Relaxed crystal structures

Lu3Si4 (Immm), relaxed in r2SCAN:
{"group": "Immm", "cell": {"a": 3.8, "b": 4.046, "c": 17.202}, "sites": [["Lu", "2a", 0, 0, 0], ["Lu", "4j", 0.5, 0, 0.1836], ["Si", "4i", 0, 0, 0.4335], ["Si", "4j", 0.5, 0, 0.3488]]}

Sr3Si4 (Immm), relaxed in r2SCAN:
{"group": "Immm", "cell": {"a": 4.015, "b": 4.796, "c": 18.517}, "sites": [["Sr", "2a", 0, 0, 0], ["Sr", "4j", 0.5, 0, 0.1831], ["Si", "4i", 0, 0, 0.4347], ["Si", "4j", 0.5, 0, 0.3625]]}

Ni3Si4 (R-3m), relaxed in r2SCAN:
{"group": "R-3m", "cell": {"a": 3.617, "c": 23.658}, "sites": [["Ni", "3a", 0, 0, 0], ["Ni", "6c", 0, 0, 0.0995], ["Si", "6c", 0, 0, 0.1971], ["Si", "6c", 0, 0, 0.3837]]}

Ni3Si4 (Pnma), relaxed in r2SCAN:
{"group": "Pnma", "cell": {"a": 18.064, "b": 3.601, "c": 5.33}, "sites": [["Ni", "4c", 0.0408, 0.25, 0.2181], ["Ni", "4c", 0.1722, 0.25, 0.0209], ["Ni", "4c", 0.3218, 0.25, 0.1638], ["Si", "4c", 0.1474, 0.25, 0.4352], ["Si", "4c", 0.2688, 0.25, 0.7377], ["Si", "4c", 0.4203, 0.25, 0.4665], ["Si", "4c", 0.4474, 0.25, 0.9983]]}

Ta3Si4 (I4/mmm), relaxed in r2SCAN:
{"group": "I4/mmm", "cell": {"a": 3.317, "c": 19.254}, "sites": [["Ta", "2a", 0, 0, 0], ["Ta", "4e", 0, 0, 0.2899], ["Si", "4e", 0, 0, 0.1412], ["Si", "4e", 0, 0, 0.4297]]}
